Relaxed structures from a DFT study of Au on Ni's site at the 1/2⟨110⟩ edge dislocation in Ni (Fm-3m)

They can include metastable forms and reference structures, such as a clean host or a free molecule. Learned potentials proposed many of the starting structures, and made any amorphous part.

The defect in the dipole's cell (AuNi743, net moment 477.5 μB), relaxed in RPBE with the first 502 atoms held:
744
Lattice="39.1815 0 0 0.065 24.6281 2.177 0 0 8.7077" pbc="T T T"
Ni 5.108 1.244 0.644
Ni 7.734 1.296 0.631
Ni 10.379 1.299 0.629
Ni 13.014 1.258 0.639
Ni 28.683 6.847 0.636
Ni 23.668 6.92 0.636
Ni 26.174 6.865 0.636
Ni 31.193 6.863 0.636
Ni 33.701 6.915 0.635
Ni 21.172 7.009 0.636
Ni 36.202 7.001 0.634
Ni 18.698 7.128 0.649
Ni 38.684 7.111 0.64
Ni 33.866 0.796 0.716
Ni 36.464 0.9 0.699
Ni 39.068 1.021 0.682
Ni 2.495 1.144 0.663
Ni 15.633 1.165 0.658
Ni 1.95 7.242 0.672
Ni 16.267 7.271 0.694
Ni 4.35 7.377 0.751
Ni 13.881 7.39 0.792
Ni 6.726 7.414 0.866
Ni 9.112 7.386 0.933
Ni 11.504 7.396 0.901
Ni 17.029 3.124 1.344
Ni 3.725 3.226 1.322
Ni 14.4 3.247 1.309
Ni 6.372 3.305 1.284
Ni 9.052 3.316 1.261
Ni 11.738 3.307 1.273
Ni 32.53 2.794 1.404
Ni 35.106 2.874 1.392
Ni 37.691 2.981 1.375
Ni 1.107 3.103 1.352
Ni 24.971 8.947 1.364
Ni 27.45 8.913 1.356
Ni 29.931 8.911 1.356
Ni 32.411 8.943 1.363
Ni 22.498 9.021 1.375
Ni 34.887 9.013 1.372
Ni 20.04 9.131 1.393
Ni 37.35 9.117 1.386
Ni 0.614 9.246 1.412
Ni 17.6 9.268 1.424
Ni 34.765 15.207 1.408
Ni 3.046 9.382 1.454
Ni 15.171 9.404 1.471
Ni 5.475 9.473 1.51
Ni 12.743 9.474 1.529
Ni 37.196 15.342 1.452
Ni 0.458 15.472 1.48
Ni 2.919 15.581 1.495
Ni 5.393 15.655 1.505
Ni 7.874 15.692 1.512
Ni 10.355 15.694 1.513
Ni 12.835 15.663 1.506
Ni 7.901 9.487 1.557
Ni 10.321 9.48 1.565
Ni 7.706 5.32 1.839
Ni 10.4 5.315 1.826
Ni 4.979 5.29 1.928
Ni 13.115 5.297 1.888
Ni 18.449 5.08 2.047
Ni 2.304 5.186 2.016
Ni 15.824 5.208 1.991
Ni 26.131 4.813 2.101
Ni 28.675 4.793 2.104
Ni 31.219 4.811 2.102
Ni 23.583 4.872 2.093
Ni 33.765 4.868 2.095
Ni 21.026 4.964 2.076
Ni 36.318 4.956 2.081
Ni 38.884 5.065 2.058
Ni 31.156 10.986 2.083
Ni 33.618 11.035 2.101
Ni 36.073 11.129 2.122
Ni 38.519 11.255 2.146
Ni 6.521 23.87 2.143
Ni 9.123 23.899 2.14
Ni 11.729 23.88 2.143
Ni 1.777 11.389 2.175
Ni 16.441 11.41 2.183
Ni 4.22 11.498 2.208
Ni 13.998 11.509 2.219
Ni 6.668 11.551 2.242
Ni 35.863 17.345 2.189
Ni 38.304 17.478 2.225
Ni 1.602 17.592 2.234
Ni 4.101 17.68 2.233
Ni 6.608 17.737 2.232
Ni 11.627 17.743 2.233
Ni 14.134 17.693 2.233
Ni 9.118 17.758 2.233
Ni 35.293 23.446 2.207
Ni 37.903 23.568 2.189
Ni 1.325 23.69 2.171
Ni 3.924 23.797 2.155
Ni 14.329 23.814 2.152
Ni 9.111 11.559 2.261
Ni 11.552 11.55 2.251
Ni 1.19 1.083 2.85
Ni 3.801 1.199 2.83
Ni 14.324 1.217 2.825
Ni 6.419 1.277 2.813
Ni 9.055 1.302 2.806
Ni 11.7 1.285 2.81
Ni 29.938 6.85 2.813
Ni 24.92 6.888 2.813
Ni 27.428 6.852 2.813
Ni 32.447 6.885 2.813
Ni 22.418 6.961 2.812
Ni 34.953 6.954 2.812
Ni 19.931 7.065 2.817
Ni 37.446 7.053 2.812
Ni 0.732 7.174 2.829
Ni 17.476 7.196 2.843
Ni 34.812 13.142 2.85
Ni 35.164 0.845 2.885
Ni 37.765 0.959 2.868
Ni 3.156 7.313 2.882
Ni 15.07 7.342 2.914
Ni 37.253 13.266 2.881
Ni 0.512 13.399 2.909
Ni 2.961 13.516 2.931
Ni 15.26 13.531 2.935
Ni 5.305 19.762 2.947
Ni 7.85 19.805 2.942
Ni 10.393 19.809 2.942
Ni 12.938 19.773 2.947
Ni 5.539 7.412 2.986
Ni 12.693 7.405 3.028
Ni 5.42 13.593 2.951
Ni 7.882 13.627 2.967
Ni 10.342 13.628 2.97
Ni 12.802 13.6 2.956
Ni 36.792 19.465 3.01
Ni 0.195 19.583 2.977
Ni 2.755 19.685 2.958
Ni 7.917 7.398 3.088
Ni 10.31 7.385 3.107
Ni 7.709 3.316 3.446
Ni 10.396 3.313 3.439
Ni 38.988 3.041 3.541
Ni 18.335 3.058 3.535
Ni 2.413 3.166 3.515
Ni 15.718 3.189 3.505
Ni 5.044 3.275 3.48
Ni 13.074 3.287 3.467
Ni 26.21 8.926 3.536
Ni 28.69 8.908 3.532
Ni 31.171 8.923 3.536
Ni 23.733 8.979 3.546
Ni 33.65 8.973 3.544
Ni 31.243 2.767 3.585
Ni 33.817 2.83 3.576
Ni 36.397 2.925 3.561
Ni 21.267 9.072 3.56
Ni 36.121 9.061 3.555
Ni 18.818 9.197 3.583
Ni 38.576 9.179 3.574
Ni 1.832 9.315 3.608
Ni 16.385 9.34 3.623
Ni 35.98 15.273 3.609
Ni 38.416 15.409 3.645
Ni 3.975 21.765 3.647
Ni 6.55 21.832 3.638
Ni 11.697 21.841 3.638
Ni 14.274 21.78 3.647
Ni 9.123 21.859 3.636
Ni 4.26 9.437 3.658
Ni 13.957 9.45 3.677
Ni 6.689 9.487 3.714
Ni 9.111 9.482 3.743
Ni 11.531 9.481 3.729
Ni 1.686 15.53 3.666
Ni 4.155 15.623 3.677
Ni 14.072 15.634 3.678
Ni 6.633 15.678 3.686
Ni 9.115 15.697 3.69
Ni 11.595 15.683 3.687
Ni 35.373 21.423 3.711
Ni 37.983 21.548 3.684
Ni 1.394 21.666 3.663
Ni 9.055 5.318 4.001
Ni 11.751 5.312 4.023
Ni 6.346 5.315 4.052
Ni 14.48 5.262 4.12
Ni 19.742 5.019 4.241
Ni 37.598 5.008 4.248
Ni 0.997 5.125 4.218
Ni 17.145 5.144 4.201
Ni 3.63 5.245 4.156
Ni 24.858 4.838 4.275
Ni 27.404 4.798 4.28
Ni 29.947 4.797 4.28
Ni 32.491 4.835 4.277
Ni 22.306 4.915 4.263
Ni 35.04 4.909 4.266
Ni 32.387 11.005 4.269
Ni 34.847 11.077 4.288
Ni 37.297 11.19 4.31
Ni 0.557 11.322 4.337
Ni 17.661 11.343 4.344
Ni 34.66 17.274 4.329
Ni 2.625 23.747 4.339
Ni 5.222 23.839 4.325
Ni 15.63 23.765 4.337
Ni 7.821 23.89 4.318
Ni 10.426 23.895 4.318
Ni 13.029 23.852 4.323
Ni 2.998 11.449 4.368
Ni 5.444 11.532 4.402
Ni 12.774 11.536 4.413
Ni 15.22 11.467 4.377
Ni 7.89 11.559 4.431
Ni 10.331 11.557 4.436
Ni 37.078 17.414 4.389
Ni 0.359 17.538 4.409
Ni 2.849 17.64 4.411
Ni 5.354 17.713 4.409
Ni 12.881 17.723 4.41
Ni 7.863 17.752 4.409
Ni 10.373 17.755 4.41
Ni 33.986 23.393 4.394
Ni 36.598 23.506 4.375
Ni 39.206 23.63 4.357
Ni 39.068 1.021 5.036
Ni 2.495 1.144 5.017
Ni 5.109 1.244 4.998
Ni 15.633 1.165 5.012
Ni 7.734 1.296 4.985
Ni 10.379 1.299 4.983
Ni 13.014 1.258 4.993
Ni 28.683 6.847 4.99
Ni 23.668 6.92 4.989
Ni 26.174 6.865 4.99
Ni 31.193 6.863 4.99
Ni 33.701 6.915 4.989
Ni 21.172 7.009 4.99
Ni 36.202 7.001 4.988
Ni 18.698 7.128 5.003
Ni 38.684 7.111 4.994
Ni 1.95 7.242 5.026
Ni 16.267 7.271 5.048
Ni 33.589 13.097 5.01
Ni 36.033 13.2 5.043
Ni 33.866 0.796 5.069
Ni 36.464 0.9 5.053
Ni 4.35 7.376 5.105
Ni 13.881 7.39 5.146
Ni 38.473 13.333 5.073
Ni 1.735 13.461 5.097
Ni 4.189 13.56 5.118
Ni 6.651 13.615 5.137
Ni 9.112 13.63 5.148
Ni 11.572 13.618 5.142
Ni 14.032 13.571 5.123
Ni 1.477 19.636 5.143
Ni 4.031 19.727 5.128
Ni 14.212 19.741 5.128
Ni 6.578 19.788 5.12
Ni 9.122 19.812 5.119
Ni 11.665 19.796 5.121
Ni 6.726 7.414 5.22
Ni 35.48 19.403 5.214
Ni 38.089 19.525 5.168
Ni 9.112 7.386 5.287
Ni 11.504 7.395 5.255
Ni 6.372 3.305 5.638
Ni 9.051 3.316 5.615
Ni 11.738 3.307 5.626
Ni 35.106 2.874 5.746
Ni 37.691 2.981 5.728
Ni 1.107 3.103 5.706
Ni 17.029 3.124 5.698
Ni 3.725 3.226 5.675
Ni 14.4 3.247 5.663
Ni 24.971 8.947 5.717
Ni 27.45 8.913 5.71
Ni 29.931 8.911 5.71
Ni 32.411 8.943 5.716
Ni 22.498 9.021 5.729
Ni 34.887 9.013 5.726
Ni 20.04 9.131 5.746
Ni 37.35 9.117 5.739
Ni 32.53 2.794 5.758
Ni 0.614 9.246 5.765
Ni 17.6 9.268 5.778
Ni 3.046 9.382 5.808
Ni 15.171 9.404 5.825
Ni 34.765 15.207 5.761
Ni 37.196 15.342 5.806
Ni 0.458 15.472 5.834
Ni 2.919 15.581 5.849
Ni 0.1 21.609 5.85
Ni 2.686 21.719 5.832
Ni 5.263 21.803 5.819
Ni 12.985 21.815 5.818
Ni 7.837 21.851 5.813
Ni 10.41 21.855 5.814
Ni 5.475 9.473 5.864
Ni 7.901 9.487 5.911
Ni 10.321 9.48 5.919
Ni 12.743 9.474 5.883
Ni 5.393 15.655 5.858
Ni 7.874 15.692 5.866
Ni 10.355 15.694 5.867
Ni 12.835 15.663 5.86
Ni 36.681 21.485 5.874
Ni 7.706 5.32 6.193
Ni 10.4 5.315 6.18
Ni 13.115 5.297 6.241
Ni 15.824 5.208 6.345
Ni 4.98 5.29 6.282
Ni 23.583 4.872 6.447
Ni 33.765 4.868 6.449
Ni 21.026 4.964 6.43
Ni 36.318 4.956 6.435
Ni 18.449 5.08 6.401
Ni 38.884 5.065 6.412
Ni 2.304 5.186 6.37
Ni 31.156 10.986 6.437
Ni 26.131 4.813 6.455
Ni 28.675 4.793 6.458
Ni 31.219 4.811 6.456
Ni 33.618 11.035 6.455
Ni 36.073 11.129 6.476
Ni 38.519 11.255 6.5
Ni 1.777 11.389 6.529
Ni 16.441 11.41 6.537
Ni 35.863 17.345 6.543
Ni 37.903 23.568 6.542
Ni 1.325 23.69 6.525
Ni 3.924 23.797 6.508
Ni 14.329 23.814 6.506
Ni 6.521 23.87 6.497
Ni 9.123 23.899 6.494
Ni 11.729 23.88 6.496
Ni 4.22 11.498 6.562
Ni 13.998 11.509 6.572
Ni 6.668 11.551 6.596
Ni 9.111 11.559 6.614
Ni 11.552 11.55 6.605
Ni 38.304 17.478 6.579
Ni 1.602 17.592 6.588
Ni 4.101 17.68 6.587
Ni 6.608 17.737 6.586
Ni 11.627 17.743 6.587
Ni 14.134 17.693 6.587
Ni 9.118 17.758 6.587
Ni 35.293 23.446 6.561
Ni 35.164 0.845 7.239
Ni 37.765 0.959 7.222
Ni 1.19 1.083 7.204
Ni 3.801 1.199 7.184
Ni 14.324 1.217 7.179
Ni 6.419 1.277 7.167
Ni 9.056 1.302 7.16
Ni 11.699 1.285 7.164
Ni 29.938 6.85 7.167
Ni 24.92 6.888 7.167
Ni 27.428 6.852 7.167
Ni 32.447 6.885 7.167
Ni 22.418 6.961 7.166
Ni 34.953 6.954 7.166
Ni 19.931 7.065 7.171
Ni 37.446 7.053 7.167
Ni 0.732 7.174 7.183
Ni 17.476 7.196 7.197
Ni 3.156 7.313 7.236
Ni 34.812 13.142 7.204
Ni 37.253 13.266 7.235
Ni 15.07 7.342 7.268
Ni 5.539 7.412 7.34
Ni 0.512 13.399 7.263
Ni 2.961 13.516 7.285
Ni 15.26 13.531 7.289
Ni 5.42 13.593 7.305
Ni 7.882 13.627 7.321
Ni 10.342 13.628 7.324
Ni 12.802 13.6 7.31
Ni 0.195 19.583 7.331
Ni 2.755 19.685 7.312
Ni 5.305 19.762 7.3
Ni 7.85 19.805 7.296
Ni 10.393 19.809 7.296
Ni 12.938 19.773 7.301
Ni 7.917 7.398 7.442
Ni 12.694 7.405 7.382
Ni 36.792 19.465 7.364
Ni 10.31 7.385 7.461
Ni 5.044 3.275 7.834
Ni 7.709 3.316 7.8
Ni 10.396 3.314 7.793
Ni 13.074 3.287 7.821
Ni 31.243 2.767 7.939
Ni 33.817 2.83 7.93
Ni 36.397 2.925 7.915
Ni 38.988 3.041 7.895
Ni 18.335 3.058 7.889
Ni 2.413 3.167 7.869
Ni 15.718 3.19 7.859
Ni 26.21 8.926 7.89
Ni 28.69 8.908 7.886
Ni 31.171 8.923 7.89
Ni 23.733 8.979 7.9
Ni 33.65 8.973 7.898
Ni 21.267 9.072 7.914
Ni 36.121 9.061 7.909
Ni 18.818 9.197 7.937
Ni 38.576 9.179 7.928
Ni 1.832 9.315 7.962
Ni 16.385 9.34 7.977
Ni 4.26 9.437 8.012
Ni 13.957 9.45 8.031
Ni 35.98 15.273 7.963
Ni 38.416 15.409 7.999
Ni 1.686 15.53 8.02
Ni 4.155 15.623 8.031
Ni 14.072 15.634 8.032
Ni 6.633 15.678 8.04
Ni 9.115 15.697 8.045
Ni 11.595 15.683 8.042
Ni 37.984 21.548 8.038
Ni 1.394 21.666 8.017
Ni 3.975 21.765 8.001
Ni 6.55 21.832 7.992
Ni 11.697 21.841 7.992
Ni 14.274 21.78 8.001
Ni 9.123 21.859 7.99
Ni 6.689 9.487 8.068
Ni 9.111 9.482 8.098
Ni 11.531 9.481 8.083
Ni 35.373 21.423 8.065
Ni 6.346 5.315 8.406
Ni 9.054 5.318 8.355
Ni 11.751 5.312 8.377
Ni 3.63 5.245 8.51
Ni 14.48 5.262 8.474
Ni 24.858 4.838 8.629
Ni 27.404 4.798 8.634
Ni 29.947 4.797 8.635
Ni 32.491 4.835 8.631
Ni 22.306 4.915 8.617
Ni 35.04 4.909 8.62
Ni 19.742 5.019 8.595
Ni 37.598 5.008 8.602
Ni 0.997 5.125 8.572
Ni 17.145 5.144 8.556
Ni 32.387 11.005 8.623
Ni 34.847 11.077 8.642
Ni 37.297 11.19 8.664
Ni 0.557 11.322 8.691
Ni 17.661 11.343 8.698
Ni 2.998 11.449 8.722
Ni 15.22 11.467 8.731
Ni 34.66 17.274 8.683
Ni 37.078 17.414 8.743
Ni 33.986 23.393 8.749
Ni 36.598 23.506 8.729
Ni 39.206 23.63 8.711
Ni 2.625 23.747 8.694
Ni 5.222 23.839 8.679
Ni 15.63 23.765 8.691
Ni 7.821 23.89 8.672
Ni 10.426 23.895 8.672
Ni 13.029 23.852 8.677
Ni 5.444 11.532 8.757
Ni 12.774 11.536 8.767
Ni 7.89 11.559 8.785
Ni 10.331 11.557 8.79
Ni 0.359 17.538 8.763
Ni 2.85 17.64 8.765
Ni 5.354 17.713 8.763
Ni 12.881 17.723 8.764
Ni 7.863 17.752 8.763
Ni 10.373 17.755 8.764
Ni 33.589 13.097 9.364
Ni 36.033 13.2 9.397
Ni 38.473 13.333 9.427
Ni 1.735 13.461 9.452
Ni 4.189 13.56 9.472
Ni 6.651 13.615 9.491
Ni 9.112 13.63 9.502
Ni 11.572 13.618 9.496
Ni 14.032 13.571 9.477
Ni 38.089 19.525 9.522
Ni 1.477 19.636 9.497
Ni 4.031 19.727 9.482
Ni 14.212 19.741 9.482
Ni 6.578 19.788 9.475
Ni 9.121 19.812 9.473
Ni 11.665 19.796 9.475
Ni 35.48 19.403 9.569
Ni 36.681 21.485 10.228
Ni 0.1 21.609 10.204
Ni 2.686 21.719 10.186
Ni 5.263 21.803 10.173
Ni 12.985 21.815 10.173
Ni 7.837 21.851 10.168
Ni 10.41 21.855 10.168
Ni 26.062 0.736 0.719
Ni 28.673 0.716 0.728
Ni 31.273 0.733 0.726
Ni 23.459 0.807 0.708
Ni 20.852 0.919 0.696
Ni 18.245 1.042 0.679
Ni 24.807 2.799 1.4
Ni 27.383 2.754 1.407
Ni 29.958 2.755 1.409
Ni 22.227 2.883 1.387
Ni 19.634 2.998 1.37
Ni 25.069 15.103 1.354
Ni 32.337 15.126 1.352
Ni 22.633 15.193 1.408
Ni 20.208 15.354 1.453
Ni 17.767 15.488 1.48
Ni 15.307 15.594 1.495
Ni 28.706 17.214 1.938
Ni 26.314 17.194 1.988
Ni 31.093 17.19 1.993
Ni 23.774 11.036 2.106
Ni 26.235 10.986 2.085
Ni 28.695 10.973 2.075
Ni 21.32 11.137 2.126
Ni 23.918 17.136 2.141
Ni 33.468 17.216 2.104
Ni 18.879 11.273 2.152
Ni 21.541 17.356 2.19
Ni 19.104 17.493 2.224
Ni 16.628 17.607 2.232
Ni 27.432 23.332 2.241
Ni 30.064 23.317 2.239
Ni 24.774 23.362 2.216
Ni 32.683 23.354 2.227
Ni 22.135 23.476 2.207
Ni 19.528 23.591 2.187
Ni 16.927 23.712 2.169
Ni 16.939 1.105 2.846
Ni 27.479 13.045 2.789
Ni 29.92 13.043 2.789
Ni 25.034 13.061 2.82
Ni 32.366 13.066 2.815
Ni 27.362 0.712 2.898
Ni 29.973 0.717 2.905
Ni 24.76 0.761 2.889
Ni 32.57 0.76 2.9
Ni 22.16 0.854 2.877
Ni 19.55 0.978 2.864
Ni 22.586 13.14 2.854
Ni 20.148 13.279 2.884
Ni 17.709 13.417 2.912
Ni 20.61 19.482 3.008
Ni 18.036 19.6 2.975
Ni 15.483 19.701 2.957
Ni 23.213 19.34 3.134
Ni 34.153 19.347 3.076
Ni 28.76 19.288 3.223
Ni 31.443 19.287 3.178
Ni 26.112 19.293 3.257
Ni 26.28 15.118 3.503
Ni 28.703 15.118 3.479
Ni 31.124 15.114 3.503
Ni 28.668 2.747 3.584
Ni 23.518 2.836 3.571
Ni 26.095 2.769 3.58
Ni 20.934 2.936 3.555
Ni 23.851 15.138 3.571
Ni 33.551 15.156 3.557
Ni 21.424 15.28 3.61
Ni 18.99 15.425 3.645
Ni 16.539 15.546 3.665
Ni 24.706 21.311 3.729
Ni 32.745 21.322 3.747
Ni 22.04 21.442 3.713
Ni 19.437 21.569 3.683
Ni 16.85 21.686 3.663
Ni 27.426 21.308 3.786
Ni 30.09 21.295 3.78
Ni 27.512 17.209 4.124
Ni 29.903 17.205 4.131
Ni 25.126 17.195 4.221
Ni 32.28 17.188 4.224
Ni 25.004 11.006 4.272
Ni 27.465 10.976 4.254
Ni 29.926 10.975 4.253
Ni 22.546 11.082 4.293
Ni 20.099 11.204 4.315
Ni 22.741 17.265 4.344
Ni 20.328 17.427 4.389
Ni 17.869 17.553 4.407
Ni 15.382 17.653 4.41
Ni 26.088 23.322 4.395
Ni 28.746 23.314 4.42
Ni 31.375 23.328 4.412
Ni 23.462 23.398 4.378
Ni 20.835 23.526 4.373
Ni 18.228 23.652 4.355
Ni 20.857 0.913 5.047
Ni 18.246 1.041 5.032
Ni 28.701 13.04 4.961
Ni 31.143 13.049 4.977
Ni 23.809 13.094 5.016
Ni 26.258 13.05 4.977
Ni 21.366 13.208 5.046
Ni 26.061 0.732 5.072
Ni 28.666 0.707 5.077
Ni 31.271 0.731 5.08
Ni 23.46 0.805 5.06
Ni 18.929 13.35 5.075
Ni 16.486 13.479 5.1
Ni 16.759 19.654 5.142
Ni 21.909 19.413 5.212
Ni 19.318 19.543 5.164
Ni 24.646 19.311 5.32
Ni 32.802 19.306 5.305
Ni 27.426 19.287 5.393
Ni 30.095 19.284 5.385
Ni 22.227 2.883 5.741
Ni 19.636 2.995 5.723
Ni 25.069 15.124 5.709
Ni 27.497 15.112 5.659
Ni 29.914 15.114 5.662
Ni 32.337 15.125 5.706
Ni 24.807 2.798 5.753
Ni 27.382 2.753 5.76
Ni 29.955 2.752 5.762
Ni 22.637 15.207 5.768
Ni 20.21 15.356 5.807
Ni 17.767 15.489 5.834
Ni 15.307 15.594 5.849
Ni 18.143 21.629 5.849
Ni 15.56 21.737 5.831
Ni 26.053 21.295 5.918
Ni 31.42 21.299 5.943
Ni 23.371 21.373 5.882
Ni 34.063 21.366 5.905
Ni 20.74 21.505 5.872
Ni 28.751 21.295 5.962
Ni 26.323 17.184 6.327
Ni 28.71 17.213 6.291
Ni 31.094 17.19 6.348
Ni 26.235 10.985 6.438
Ni 28.697 10.97 6.428
Ni 23.774 11.035 6.459
Ni 21.32 11.137 6.48
Ni 18.879 11.273 6.506
Ni 23.942 17.216 6.454
Ni 33.468 17.216 6.458
Ni 21.546 17.355 6.548
Ni 19.533 23.588 6.54
Ni 16.927 23.711 6.523
Ni 19.105 17.493 6.578
Ni 16.629 17.607 6.586
Ni 27.407 23.308 6.582
Ni 30.059 23.312 6.593
Ni 24.774 23.36 6.561
Ni 32.683 23.354 6.582
Ni 22.152 23.459 6.551
Ni 27.483 13.036 7.141
Ni 29.921 13.043 7.143
Ni 24.761 0.765 7.245
Ni 22.157 0.86 7.232
Ni 19.551 0.977 7.217
Ni 16.939 1.105 7.199
Ni 22.585 13.14 7.207
Ni 25.034 13.058 7.17
Ni 32.366 13.066 7.169
Ni 20.147 13.279 7.238
Ni 27.366 0.719 7.253
Ni 29.97 0.715 7.256
Ni 32.569 0.759 7.253
Ni 17.708 13.417 7.265
Ni 18.035 19.6 7.328
Ni 15.483 19.701 7.311
Ni 34.153 19.347 7.43
Ni 23.201 19.353 7.374
Ni 20.603 19.481 7.356
Ni 26.089 19.287 7.485
Ni 31.442 19.287 7.531
Ni 28.753 19.287 7.57
Ni 26.293 15.089 7.849
Ni 28.707 15.117 7.833
Ni 28.67 2.749 7.939
Ni 23.518 2.837 7.925
Ni 26.095 2.771 7.935
Ni 20.933 2.938 7.91
Ni 23.849 15.136 7.91
Ni 31.125 15.114 7.857
Ni 33.552 15.156 7.911
Ni 21.424 15.28 7.965
Ni 18.991 15.425 7.999
Ni 16.539 15.546 8.019
Ni 24.708 21.366 8.044
Ni 19.439 21.569 8.037
Ni 16.85 21.685 8.016
Ni 27.399 21.296 8.124
Ni 30.086 21.292 8.132
Ni 32.745 21.322 8.101
Ni 22.051 21.443 8.056
Ni 25.15 17.097 8.539
Ni 27.514 17.214 8.475
Ni 29.904 17.206 8.485
Ni 25.004 11.003 8.625
Ni 27.466 10.974 8.608
Ni 29.926 10.975 8.608
Ni 22.545 11.08 8.646
Ni 32.281 17.188 8.578
Ni 20.098 11.202 8.669
Ni 22.754 17.272 8.685
Ni 20.332 17.427 8.743
Ni 23.458 23.412 8.737
Ni 20.839 23.525 8.723
Ni 18.229 23.651 8.708
Ni 17.87 17.553 8.761
Ni 15.383 17.654 8.763
Ni 26.093 23.333 8.756
Ni 28.735 23.308 8.765
Ni 31.373 23.326 8.765
Ni 26.259 13.042 9.332
Ni 28.7 13.043 9.316
Ni 31.142 13.05 9.331
Ni 23.809 13.088 9.367
Ni 21.364 13.204 9.399
Ni 18.928 13.349 9.429
Ni 16.486 13.479 9.454
Ni 19.315 19.543 9.519
Ni 16.759 19.654 9.495
Ni 21.875 19.417 9.551
Au 24.657 19.312 9.677
Ni 30.094 19.286 9.739
Ni 32.801 19.307 9.659
Ni 27.457 19.294 9.75
Ni 27.492 15.119 10.014
Ni 29.912 15.116 10.017
Ni 20.733 21.51 10.226
Ni 18.141 21.63 10.203
Ni 15.56 21.737 10.185
Ni 28.758 21.303 10.314
Ni 31.421 21.3 10.296
Ni 23.318 21.436 10.272
Ni 26.124 21.363 10.32
Ni 34.063 21.366 10.259
